Relaxed surfaces of CsAlSi16 (Fd-3m)

Miller indices refer to the conventional cell with roughly a = 14.8 Å. A slab's termination, or an adsorbate's site, needn't be the most stable one. Unless it was free, the lattice is the bulk crystal's, which may come from another functional.

A (111) slab (4 Al, 4 Cs and 64 Si atoms), relaxed in r2SCAN:
72
Lattice="10.4679 0 0 -5.2339 9.0655 0 0 0 31.3372" pbc="T T F"
Cs 2.617 4.533 8.101
Si 0.552 0.957 8.54
Si 4.682 0.957 8.54
Si -1.512 4.533 8.54
Si 6.746 4.533 8.54
Si 0.552 8.109 8.54
Si 4.682 8.109 8.54
Si 2.617 0.704 9.497
Si -0.626 2.661 9.492
Si 5.86 2.661 9.492
Si -0.699 6.447 9.497
Si 5.933 6.447 9.497
Si 2.617 8.277 9.492
Si -2.617 7.555 10.123
Al 7.851 1.511 10.254
Si 2.617 2.168 11.4
Si 0.561 3.346 11.417
Si 4.673 3.346 11.417
Si 0.569 5.715 11.4
Si 4.665 5.715 11.4
Si 2.617 6.907 11.417
Al -2.617 7.555 12.529
Si 7.851 1.511 12.702
Si 2.617 0.797 13.303
Si -0.618 6.4 13.303
Si 5.852 6.4 13.303
Si -0.667 2.637 13.387
Si 5.901 2.637 13.387
Si 2.617 8.325 13.387
Si 0.645 1.031 14.559
Si 4.589 1.031 14.559
Cs 2.617 4.533 14.615
Si -1.402 4.576 14.559
Si 6.636 4.576 14.559
Si 0.57 7.991 14.559
Si 4.664 7.991 14.559
Cs 7.851 1.511 16.722
Si 1.402 1.468 16.778
Si 3.832 1.468 16.778
Si -0.645 5.013 16.778
Si 5.879 5.013 16.778
Si 0.57 7.118 16.778
Si 4.664 7.118 16.778
Si 0.667 3.407 17.95
Si 4.567 3.407 17.95
Si -2.617 5.246 18.034
Si 2.617 6.784 17.95
Si -4.616 8.709 18.034
Si -0.618 8.709 18.034
Si 2.617 4.533 18.636
Al -2.617 7.555 18.809
Si 5.803 0.329 19.938
Si 9.899 0.329 19.938
Si -0.561 2.698 19.92
Si 5.795 2.698 19.92
Si 7.851 3.875 19.938
Si 2.617 8.202 19.92
Al 2.617 4.533 21.083
Si -2.617 7.555 21.215
Si 0.626 3.383 21.845
Si 4.608 3.383 21.845
Si -2.617 5.34 21.84
Si 2.617 6.832 21.845
Si -4.535 8.662 21.84
Si -0.699 8.662 21.84
Si 1.512 1.511 22.797
Si 3.722 1.511 22.797
Si -0.552 5.087 22.797
Si 5.786 5.087 22.797
Si 0.552 7 22.797
Si 4.682 7 22.797
Cs 7.851 1.511 23.236

A (331) slab (6 Al, 6 Cs and 96 Si atoms), relaxed in r2SCAN:
108
Lattice="10.4679 0 0 5.2339 22.8142 0 0 0 26.4062" pbc="T T F"
Si 4.883 17.198 8.556
Si 10.819 17.201 8.557
Si 4.585 8.351 8.723
Si 11.116 8.357 8.718
Al 13.086 18.062 8.939
Si 5.738 0.487 9.179
Si 9.961 0.489 9.186
Si 2.616 5.281 9.224
Si 7.85 5.666 9.214
Cs 7.85 14.985 9.181
Si 13.084 22.462 9.436
Si 5.769 6.569 9.564
Si 9.929 6.576 9.564
Si 2.614 7.597 9.83
Si 3.744 15.595 9.779
Si 11.956 15.597 9.78
Si 4.638 4.478 9.881
Si 11.059 4.485 9.878
Cs 13.084 11.523 9.996
Si 5.925 2.586 10.207
Si 9.777 2.589 10.209
Si 13.085 20.249 10.155
Si 7.851 21.152 10.214
Si 7.85 18.976 10.307
Si 5.802 9.147 10.591
Si 9.905 9.139 10.596
Si 6.732 11.292 10.589
Si 8.945 11.267 10.637
Si 5.709 18.118 10.619
Si 9.992 18.118 10.62
Si 7.85 3.84 10.697
Si 5.829 22.069 10.902
Si 9.873 22.069 10.9
Al 7.849 7.705 10.964
Si 11.132 20.092 11.445
Si 15.037 20.092 11.444
Al 2.617 4.348 11.686
Si 4.541 14.682 11.785
Si 11.16 14.682 11.785
Si 4.598 2.806 12.148
Si 11.107 2.805 12.15
Si 2.617 8.117 12.194
Si 5.907 12.774 12.193
Si 9.796 12.774 12.201
Si 5.764 16.605 12.467
Si 9.937 16.603 12.467
Si 1.418 0.63 12.702
Si 3.816 0.629 12.701
Cs 7.85 0.601 12.697
Si 4.711 9.105 12.719
Si 10.991 9.102 12.726
Si 7.852 4.461 13.014
Si 13.084 14.324 13.059
Si 7.852 6.787 13.2
Si 7.85 13.625 13.207
Si 2.618 6.089 13.347
Si 7.85 15.952 13.392
Si 4.71 11.311 13.68
Si 10.991 11.308 13.687
Cs 7.852 19.812 13.709
Si 11.885 19.783 13.705
Si 14.284 19.783 13.704
Si 5.765 3.809 13.939
Si 9.938 3.808 13.939
Si 5.906 7.639 14.205
Si 9.795 7.638 14.213
Si 13.085 12.296 14.213
Si 4.595 17.608 14.256
Si 11.104 17.607 14.258
Si 4.542 5.731 14.621
Si 11.161 5.731 14.621
Al 13.085 16.065 14.72
Si 0.665 0.321 14.962
Si 4.57 0.321 14.961
Al 7.853 12.708 15.443
Si 11.063 21.158 15.507
Si 15.107 21.158 15.504
Si 7.852 16.573 15.709
Si 5.71 2.295 15.786
Si 9.993 2.295 15.787
Si 6.756 9.146 15.77
Si 8.97 9.12 15.818
Si 5.797 11.273 15.81
Si 9.9 11.266 15.815
Si 7.852 1.437 16.099
Si 5.925 17.823 16.197
Si 9.777 17.827 16.2
Si 13.085 22.075 16.192
Si 2.617 0.164 16.251
Cs 2.618 8.89 16.41
Si 4.643 15.928 16.529
Si 11.064 15.934 16.526
Si 1.489 4.818 16.627
Si 3.745 4.816 16.626
Si 13.087 12.815 16.577
Si 5.773 13.836 16.842
Si 9.933 13.844 16.842
Si 7.852 20.765 16.971
Cs 7.851 5.427 17.225
Si 7.852 14.747 17.193
Si 13.086 15.132 17.183
Si 5.741 19.923 17.22
Si 9.964 19.926 17.227
Al 2.616 2.35 17.467
Si 4.586 12.056 17.688
Si 11.117 12.062 17.683
Si 4.883 3.212 17.85
Si 10.819 3.214 17.851

A (331) slab (6 Al, 6 Cs and 96 Si atoms), relaxed in r2SCAN:
108
Lattice="10.4679 0 0 5.2339 22.8142 0 0 0 26.4062" pbc="T T F"
Si 4.886 17.198 8.559
Si 10.822 17.201 8.552
Si 4.577 8.372 8.713
Si 11.113 8.396 8.702
Al 13.089 18.062 8.94
Si 5.738 0.495 9.189
Si 9.962 0.504 9.187
Si 2.595 5.299 9.235
Si 7.839 5.68 9.214
Cs 7.855 14.996 9.165
Si 13.086 22.47 9.437
Si 5.744 6.564 9.503
Si 9.913 6.614 9.541
Si 4.629 4.488 9.835
Si 2.608 7.614 9.821
Si 3.751 15.592 9.786
Si 11.965 15.598 9.778
Si 11.034 4.517 9.888
Cs 13.08 11.537 9.99
Si 13.088 20.256 10.149
Si 5.91 2.595 10.211
Si 9.77 2.603 10.216
Si 7.851 21.151 10.206
Si 7.853 18.974 10.296
Si 6.677 11.353 10.472
Si 9.917 9.126 10.616
Si 5.806 9.177 10.572
Si 5.711 18.119 10.62
Si 9.996 18.117 10.616
Si 7.837 3.851 10.698
Si 8.869 11.202 10.776
Si 5.831 22.073 10.896
Si 9.871 22.069 10.9
Al 7.829 7.713 10.957
Si 11.135 20.096 11.438
Si 15.039 20.098 11.44
Al 2.616 4.342 11.687
Si 4.546 14.679 11.793
Si 11.168 14.683 11.782
Si 4.582 2.799 12.155
Si 11.106 2.801 12.152
Si 2.617 8.119 12.19
Si 5.915 12.771 12.175
Si 9.806 12.775 12.218
Si 5.769 16.605 12.47
Si 9.942 16.605 12.467
Si 1.415 0.625 12.707
Si 3.815 0.622 12.71
Cs 7.848 0.607 12.702
Si 4.712 9.111 12.7
Si 10.997 9.1 12.743
Si 7.845 4.465 13.018
Si 13.087 14.323 13.065
Si 7.85 6.794 13.196
Si 7.852 13.619 13.21
Si 2.615 6.09 13.342
Si 7.857 15.948 13.388
Si 4.704 11.312 13.664
Si 10.99 11.302 13.706
Cs 7.854 19.806 13.704
Si 11.887 19.79 13.697
Si 14.286 19.788 13.7
Si 5.76 3.808 13.94
Si 9.933 3.808 13.936
Si 5.896 7.638 14.188
Si 9.787 7.642 14.231
Si 13.085 12.294 14.216
Si 4.595 17.612 14.254
Si 11.12 17.614 14.251
Si 4.533 5.73 14.624
Si 11.155 5.734 14.613
Al 13.086 16.071 14.72
Si 0.663 0.315 14.966
Si 4.567 0.317 14.969
Al 7.873 12.7 15.449
Si 11.065 21.158 15.506
Si 15.105 21.154 15.51
Si 6.833 9.211 15.63
Si 7.864 16.562 15.708
Si 5.706 2.295 15.79
Si 9.991 2.294 15.786
Si 9.896 11.236 15.834
Si 5.785 11.287 15.79
Si 9.024 9.06 15.934
Si 7.849 1.438 16.11
Si 5.932 17.81 16.191
Si 9.792 17.818 16.195
Si 13.085 22.076 16.2
Si 2.614 0.157 16.257
Cs 2.622 8.876 16.417
Si 4.668 15.896 16.519
Si 1.483 4.821 16.62
Si 3.737 4.815 16.629
Si 13.094 12.799 16.585
Si 11.073 15.925 16.571
Si 5.788 13.799 16.865
Si 9.958 13.849 16.903
Si 7.85 20.757 16.969
Cs 7.847 5.417 17.241
Si 7.863 14.733 17.192
Si 13.106 15.114 17.171
Si 5.74 19.909 17.219
Si 9.964 19.918 17.217
Al 2.613 2.35 17.466
Si 4.589 12.017 17.704
Si 11.125 12.04 17.693
Si 10.816 3.214 17.847
Si 4.88 3.212 17.855

A (110) slab (4 Al, 4 Cs and 64 Si atoms), relaxed in r2SCAN with the first 26 atoms held:
72
Lattice="10.4679 0 0 0 14.8038 0 0 0 25.6335" pbc="T T F"
Si 0.659 0.992 11.362
Si 4.575 0.992 11.362
Si 2.617 6.956 11.437
Si 7.851 7.847 11.437
Si 5.893 13.812 11.362
Si 9.809 13.812 11.362
Si 5.789 4.693 11.466
Si 9.913 4.693 11.466
Si 0.555 10.111 11.466
Si 4.679 10.111 11.466
Si 7.851 5.625 12.21
Si 2.617 9.179 12.21
Si 1.403 1.924 13.424
Si 3.831 1.924 13.424
Cs 7.851 1.85 13.424
Si 0.63 4.146 13.424
Si 4.604 4.146 13.424
Al 2.617 5.551 13.424
Al 7.851 9.252 13.424
Si 5.864 10.657 13.424
Si 9.838 10.657 13.424
Si 6.637 12.88 13.424
Si 9.065 12.88 13.424
Cs 2.617 12.953 13.424
Si 7.851 5.625 14.638
Si 2.617 9.179 14.638
Si 0.355 3.102 7.864
Si 4.879 3.102 7.864
Si 5.589 11.702 7.864
Si 10.113 11.702 7.864
Cs 7.851 5.571 8.1
Cs 2.617 9.233 8.1
Al 2.617 2.385 8.452
Al 7.851 12.419 8.452
Si 1.483 5.001 8.596
Si 3.751 5.001 8.596
Si 6.717 9.803 8.596
Si 8.985 9.803 8.596
Si 7.851 1.741 9.86
Si 2.617 13.063 9.86
Si 2.617 0.518 10.149
Si 5.732 2.714 10.091
Si 9.97 2.714 10.091
Si 0.498 12.09 10.091
Si 4.736 12.09 10.091
Si 7.851 14.286 10.149
Si 0.665 6.393 10.295
Si 4.569 6.393 10.295
Si 5.899 8.41 10.295
Si 9.803 8.41 10.295
Si 5.852 4.592 15.364
Si 9.85 4.592 15.364
Si 2.617 6.977 15.419
Si 7.851 7.827 15.419
Si 0.618 10.212 15.364
Si 4.616 10.212 15.364
Si 0.626 1.022 15.517
Si 4.608 1.022 15.517
Si 5.86 13.782 15.517
Si 9.842 13.782 15.517
Si 0.548 6.448 16.159
Si 4.686 6.448 16.159
Si 5.782 8.356 16.159
Si 9.92 8.356 16.159
Si 2.617 0.442 16.574
Si 7.851 14.362 16.574
Si 5.777 2.686 16.709
Si 9.925 2.686 16.709
Si 0.543 12.118 16.709
Si 4.691 12.118 16.709
Si 7.851 1.79 16.905
Si 2.617 13.014 16.905

A (100) slab (4 Al, 4 Cs and 64 Si atoms), relaxed in r2SCAN:
72
Lattice="10.4679 0 0 0 10.4679 0 0 0 30.2928" pbc="T T F"
Si 7.851 3.068 8.506
Si 7.851 7.4 8.506
Si 5.915 1.98 8.867
Si 9.787 1.98 8.867
Si 5.915 8.488 8.867
Si 9.787 8.488 8.867
Cs 2.617 0 9.345
Al 7.851 5.234 9.404
Si 6.654 0 9.779
Si 9.047 0 9.779
Si 2.617 4.136 9.953
Si 2.617 6.332 9.953
Si 0.523 3.264 10.456
Si 4.711 3.264 10.456
Si 0.523 7.204 10.456
Si 4.711 7.204 10.456
Si 5.926 5.234 10.898
Si 9.776 5.234 10.898
Si 5.83 0 11.966
Si 9.872 0 11.966
Si 0.572 1.969 12.46
Si 4.662 1.969 12.46
Si 0.572 8.499 12.46
Si 4.662 8.499 12.46
Si 6.641 5.234 13.151
Si 9.061 5.234 13.151
Al 7.851 0 13.31
Si 2.617 1.214 13.392
Si 2.617 9.254 13.392
Cs 2.617 5.234 13.536
Si 5.889 3.195 14.143
Si 9.813 3.195 14.143
Si 5.889 7.273 14.143
Si 9.813 7.273 14.143
Si 7.851 2.008 14.684
Si 7.851 8.46 14.684
Si 2.617 2.008 15.609
Si 2.617 8.46 15.609
Si 0.655 3.195 16.15
Si 4.579 3.195 16.15
Si 0.655 7.273 16.15
Si 4.579 7.273 16.15
Cs 7.851 5.234 16.757
Si 7.851 1.214 16.901
Si 7.851 9.254 16.901
Al 2.617 0 16.982
Si 1.407 5.234 17.142
Si 3.827 5.234 17.142
Si 5.806 1.969 17.833
Si 9.896 1.969 17.833
Si 5.806 8.499 17.833
Si 9.896 8.499 17.833
Si 0.596 0 18.327
Si 4.638 0 18.327
Si 0.692 5.234 19.395
Si 4.542 5.234 19.395
Si 5.757 3.264 19.837
Si 9.945 3.264 19.837
Si 5.757 7.204 19.837
Si 9.945 7.204 19.837
Si 7.851 4.136 20.34
Si 7.851 6.332 20.34
Si 1.421 0 20.514
Si 3.813 0 20.514
Cs 7.851 0 20.948
Al 2.617 5.234 20.889
Si 0.681 1.98 21.426
Si 4.553 1.98 21.426
Si 0.681 8.488 21.426
Si 4.553 8.488 21.426
Si 2.617 3.068 21.787
Si 2.617 7.4 21.787

A (311) slab (6 Al, 6 Cs and 96 Si atoms), relaxed in r2SCAN:
108
Lattice="10.4679 0 0 -5.2339 17.359 0 0 0 28.8822" pbc="T T F"
Si 7.878 1.894 7.995
Cs 2.623 5.592 8.096
Si -1.388 5.528 8.256
Si 2.602 1.851 8.524
Si 6.77 5.442 8.545
Si 6.21 3.295 8.724
Si -1.006 3.351 8.768
Si 4.551 8.816 9.013
Si -0.598 10.977 8.997
Si 2.619 15.534 9.186
Si 0.414 9.046 9.515
Si 5.752 10.568 9.648
Al -2.624 17.066 9.567
Si 4.494 14.472 9.736
Si 7.86 0.427 9.822
Si 0.772 14.472 9.802
Si 0.773 2.393 9.986
Si 4.446 2.397 9.969
Si -0.677 6.978 9.966
Si 5.854 7.044 9.959
Si 2.609 9.145 10.263
Al -2.452 10.28 10.375
Si 0.538 12.306 10.584
Si 4.633 12.355 10.649
Si -4.558 16.003 10.68
Si -0.674 16.013 10.672
Si 7.84 7.901 10.905
Si 9.929 0.641 11.02
Si 5.776 0.651 11.008
Si 2.59 11.338 11.185
Si 1.414 3.89 11.726
Si 3.822 3.894 11.717
Si 0.658 6.144 11.758
Si 4.569 6.147 11.755
Si 2.614 7.432 11.848
Cs 7.871 4.003 11.887
Si -2.615 11.417 12.552
Si -0.673 12.744 12.635
Si 5.904 12.747 12.655
Si -3.817 15.017 12.688
Si -1.407 15.017 12.683
Cs 2.63 15.019 12.996
Si 7.846 7.626 13.252
Si 5.811 0.954 13.384
Si 9.901 0.957 13.391
Si 2.605 11.088 13.512
Si 0.616 2.959 13.733
Si 4.628 2.957 13.723
Si -0.564 6.545 13.818
Si 5.792 6.543 13.811
Al 2.611 8.686 13.921
Si -2.621 9.817 14.29
Si -4.584 16.483 14.408
Si -0.631 16.473 14.409
Si 0.631 11.932 14.473
Si 4.584 11.923 14.474
Si 7.855 1.23 14.592
Al 2.623 2.36 14.961
Si -0.558 4.504 15.071
Si 5.798 4.502 15.064
Si 4.618 8.088 15.149
Si 0.606 8.09 15.16
Si -2.605 17.318 15.37
Si -0.577 10.093 15.498
Si 5.8 10.09 15.491
Si 7.856 3.42 15.63
Cs -2.63 13.386 15.886
Si 1.407 13.389 16.199
Si 3.817 13.389 16.195
Si 0.673 15.662 16.247
Si 4.564 15.659 16.227
Si 2.615 16.988 16.33
Si 2.62 3.614 17.034
Cs 7.831 7.044 16.995
Si 0.665 4.9 17.127
Si 4.576 4.903 17.124
Si 1.412 7.153 17.165
Si 3.82 7.157 17.156
Si -2.59 17.068 17.697
Si -0.542 10.396 17.874
Si 5.773 10.406 17.862
Si 7.862 3.145 17.977
Si 0.674 12.392 18.21
Si 4.558 12.402 18.202
Si -4.633 16.051 18.233
Si -0.538 16.099 18.298
Al 7.686 0.767 18.507
Si 2.625 1.901 18.619
Si -0.62 4.002 18.924
Si 5.911 4.068 18.916
Si 0.788 8.65 18.913
Si 4.461 8.654 18.896
Si -2.626 10.62 19.06
Si -0.772 13.933 19.08
Si 5.974 13.933 19.146
Si 9.95 0.479 19.234
Al 2.624 11.34 19.315
Si 4.82 2 19.367
Si -2.619 12.871 19.696
Si 5.832 0.069 19.885
Si 0.683 2.231 19.87
Si 6.24 7.695 20.114
Si -0.976 7.751 20.158
Si -1.536 5.604 20.338
Si 2.632 9.196 20.359
Si 6.622 5.519 20.626
Cs 2.611 5.455 20.786
Si -2.644 9.153 20.887

A (211) slab (8 Al, 8 Cs and 128 Si atoms), relaxed in r2SCAN:
144
Lattice="10.4679 0 0 0 25.641 0 0 0 29.1083" pbc="T T F"
Si 5.874 2.209 8.537
Si 9.828 2.209 8.537
Si 0.411 0.225 8.838
Si 4.823 0.225 8.838
Si 2.617 10.338 9.036
Si 5.826 23.817 9.064
Si 9.876 23.817 9.064
Si 2.617 6.506 9.438
Si 2.617 0.088 9.532
Si 7.851 10.183 9.583
Al 7.851 1.271 9.726
Cs 7.851 13.954 9.797
Cs 7.851 20.362 9.904
Si 0.989 11.597 10.043
Si 4.245 11.597 10.043
Si 7.851 24.421 10.006
Si 0.841 5.313 10.075
Si 4.392 5.313 10.075
Al 7.851 7.877 10.204
Si 1.464 13.784 10.183
Si 3.77 13.784 10.183
Si 0.532 3.043 10.421
Si 4.702 3.043 10.421
Si 2.617 8.564 10.579
Si 1.509 20.445 10.55
Si 3.725 20.445 10.55
Si 0.646 22.605 10.619
Si 4.588 22.605 10.619
Si 2.617 23.817 10.817
Si 2.617 2.035 10.87
Si 5.902 6.675 11.136
Si 9.8 6.675 11.136
Si 6.013 10.478 11.102
Si 9.689 10.478 11.102
Si 5.929 17.011 11.343
Si 9.773 17.011 11.343
Si 0.549 8.577 11.815
Si 4.685 8.577 11.815
Si 0.589 15.079 11.914
Si 4.645 15.079 11.914
Si 0.487 18.905 11.938
Si 4.747 18.905 11.938
Si 7.851 1.848 12.163
Si 7.851 23.685 12.267
Si 5.909 3.132 12.513
Si 9.793 3.132 12.513
Si 7.851 17.094 12.676
Si 5.831 22.524 12.673
Si 9.871 22.524 12.673
Si 2.617 15.732 12.934
Al 2.617 18.162 12.923
Si 6.644 5.362 12.95
Si 9.058 5.362 12.95
Si 2.617 1.403 13.117
Si 6.651 11.656 13.074
Si 9.051 11.656 13.074
Al 2.617 24.609 13.103
Cs 2.617 11.675 13.244
Cs 2.617 5.315 13.308
Si 5.903 13.862 13.534
Si 9.799 13.862 13.534
Si 5.827 20.298 13.516
Si 9.874 20.298 13.516
Si 7.851 0.011 13.65
Si 7.851 15.105 13.928
Si 7.851 19.153 13.943
Si 0.636 2.052 14.203
Si 4.598 2.052 14.203
Si 0.578 8.471 14.21
Si 4.656 8.471 14.21
Si 0.613 23.805 14.229
Si 4.621 23.805 14.229
Si 5.812 0.076 14.898
Si 9.89 0.076 14.898
Si 5.87 6.495 14.905
Si 9.832 6.495 14.905
Si 5.847 10.383 14.879
Si 9.855 10.383 14.879
Si 2.617 15.035 15.165
Si 2.617 19.083 15.18
Si 2.617 8.536 15.458
Si 0.593 13.89 15.593
Si 4.641 13.89 15.593
Si 0.669 20.326 15.574
Si 4.565 20.326 15.574
Cs 7.851 3.232 15.8
Cs 7.851 22.513 15.864
Si 7.851 7.144 15.992
Al 7.851 9.579 16.006
Si 1.417 22.532 16.035
Si 3.817 22.532 16.035
Si 1.41 3.185 16.158
Si 3.824 3.185 16.158
Al 7.851 16.026 16.185
Si 7.851 18.456 16.175
Si 0.597 11.664 16.435
Si 4.637 11.664 16.435
Si 2.617 17.094 16.432
Si 0.675 5.415 16.595
Si 4.559 5.415 16.595
Si 2.617 10.503 16.841
Si 2.617 6.699 16.945
Si 5.721 15.283 17.17
Si 9.981 15.283 17.17
Si 5.823 19.109 17.194
Si 9.879 19.109 17.194
Si 5.782 25.611 17.294
Si 9.919 25.611 17.294
Si 0.695 17.177 17.765
Si 4.539 17.177 17.765
Si 0.668 1.872 17.972
Si 4.566 1.872 17.972
Si 0.779 23.71 18.006
Si 4.455 23.71 18.006
Si 7.851 6.512 18.239
Si 7.851 10.371 18.292
Si 5.88 11.583 18.489
Si 9.821 11.583 18.489
Si 7.851 25.624 18.53
Si 6.743 13.743 18.558
Si 8.959 13.743 18.558
Si 5.766 5.504 18.687
Si 9.936 5.504 18.687
Al 2.617 0.67 18.904
Si 6.698 20.404 18.925
Si 9.004 20.404 18.925
Si 6.075 3.234 19.033
Si 9.626 3.234 19.033
Si 2.617 9.767 19.102
Si 6.223 22.591 19.065
Si 9.479 22.591 19.065
Cs 2.617 13.826 19.204
Cs 2.617 20.234 19.311
Al 2.617 7.276 19.382
Si 2.617 24.005 19.525
Si 7.851 8.459 19.576
Si 7.851 2.041 19.67
Si 0.592 10.371 20.044
Si 4.642 10.371 20.044
Si 7.851 23.85 20.072
Si 5.645 8.322 20.27
Si 10.057 8.322 20.27
Si 0.64 6.338 20.572
Si 4.594 6.338 20.572

A (110) slab (8 Al, 8 Cs and 128 Si atoms), relaxed in r2SCAN:
144
Lattice="14.8038 0 0 0 20.9358 0 0 0 26.8479" pbc="T T F"
Si 11.602 0.33 7.824
Si 3.202 20.606 7.824
Si 11.604 4.797 7.909
Si 3.2 16.139 7.909
Cs 5.59 2.683 8.177
Cs 9.214 18.253 8.177
Al 12.389 2.553 8.396
Al 2.415 18.383 8.396
Si 9.746 1.462 8.605
Si 5.058 19.474 8.605
Si 9.732 3.753 8.677
Si 5.072 17.183 8.677
Si 1.721 2.614 9.815
Si 13.083 18.322 9.815
Si 13.017 7.867 9.9
Si 1.787 13.068 9.9
Si 2.736 0.515 10.023
Si 12.031 5.759 10.04
Si 2.773 15.177 10.04
Si 12.068 20.42 10.023
Si 14.224 2.622 10.08
Si 6.395 5.839 10.13
Si 8.409 15.097 10.13
Si 0.58 18.313 10.08
Si 0.427 7.857 10.216
Si 12.135 9.904 10.238
Si 2.669 11.032 10.238
Si 14.377 13.079 10.216
Si 8.42 0.655 10.348
Si 6.384 20.281 10.348
Si 8.371 4.576 10.418
Si 6.432 16.36 10.418
Si 2.626 4.498 10.506
Si 12.178 16.438 10.506
Si 6.495 9.842 10.927
Si 8.309 11.094 10.927
Si 13.795 0.652 11.303
Si 13.752 4.585 11.295
Si 0.943 5.893 11.343
Si 0.995 9.808 11.334
Si 13.809 11.128 11.334
Si 13.861 15.043 11.343
Si 1.052 16.351 11.295
Si 1.008 20.284 11.303
Si 6.995 7.666 11.435
Si 7.809 13.27 11.435
Si 4.654 0.581 11.472
Si 7.812 2.587 11.513
Si 4.74 4.713 11.475
Si 10.142 5.783 11.49
Si 10.192 9.861 11.508
Si 4.612 11.075 11.508
Si 4.661 15.152 11.49
Si 10.063 16.222 11.475
Si 6.992 18.349 11.513
Si 10.149 20.355 11.472
Si 5.582 2.619 12.223
Si 9.211 7.821 12.214
Si 5.592 13.114 12.214
Si 9.222 18.317 12.223
Si 10.719 0.61 13.424
Si 12.94 1.392 13.424
Cs 1.776 2.415 13.424
Al 9.316 2.595 13.424
Si 12.931 3.831 13.424
Si 10.709 4.579 13.424
Si 4.091 5.882 13.424
Si 1.862 6.639 13.424
Cs 12.9 7.77 13.424
Al 5.529 7.86 13.424
Si 1.866 9.033 13.424
Si 4.068 9.823 13.424
Si 10.736 11.112 13.424
Si 12.938 11.902 13.424
Al 9.275 13.076 13.424
Cs 1.904 13.166 13.424
Si 12.942 14.297 13.424
Si 10.713 15.054 13.424
Si 4.095 16.357 13.424
Si 1.873 17.105 13.424
Al 5.487 18.34 13.424
Cs 13.028 18.521 13.424
Si 1.863 19.544 13.424
Si 4.084 20.326 13.424
Si 5.582 2.619 14.625
Si 9.211 7.821 14.634
Si 5.592 13.114 14.634
Si 9.222 18.317 14.625
Si 7.812 2.587 15.335
Si 10.192 9.861 15.34
Si 4.612 11.075 15.34
Si 6.992 18.349 15.335
Si 4.654 0.581 15.375
Si 4.74 4.713 15.373
Si 10.142 5.783 15.358
Si 6.995 7.666 15.413
Si 7.809 13.27 15.413
Si 4.661 15.152 15.358
Si 10.063 16.222 15.373
Si 10.149 20.355 15.375
Si 13.795 0.652 15.545
Si 0.943 5.893 15.505
Si 0.995 9.808 15.514
Si 13.809 11.128 15.514
Si 13.861 15.043 15.505
Si 1.008 20.284 15.545
Si 13.752 4.585 15.553
Si 1.052 16.351 15.553
Si 6.495 9.842 15.921
Si 8.309 11.094 15.921
Si 2.626 4.498 16.342
Si 12.178 16.438 16.342
Si 8.371 4.576 16.43
Si 6.432 16.36 16.43
Si 8.42 0.655 16.5
Si 6.384 20.281 16.5
Si 0.427 7.857 16.632
Si 12.135 9.904 16.609
Si 2.669 11.032 16.609
Si 14.377 13.079 16.632
Si 6.395 5.839 16.718
Si 8.409 15.097 16.718
Si 2.736 0.515 16.825
Si 14.224 2.622 16.768
Si 12.031 5.759 16.808
Si 2.773 15.177 16.808
Si 0.58 18.313 16.768
Si 12.068 20.42 16.825
Si 13.017 7.867 16.948
Si 1.787 13.068 16.948
Si 1.721 2.614 17.033
Si 13.083 18.322 17.033
Si 9.746 1.462 18.243
Si 9.732 3.753 18.171
Si 5.072 17.183 18.171
Si 5.058 19.474 18.243
Al 12.389 2.553 18.452
Al 2.415 18.383 18.452
Cs 5.59 2.683 18.671
Cs 9.214 18.253 18.671
Si 11.604 4.797 18.939
Si 3.2 16.139 18.939
Si 11.602 0.33 19.024
Si 3.202 20.606 19.024
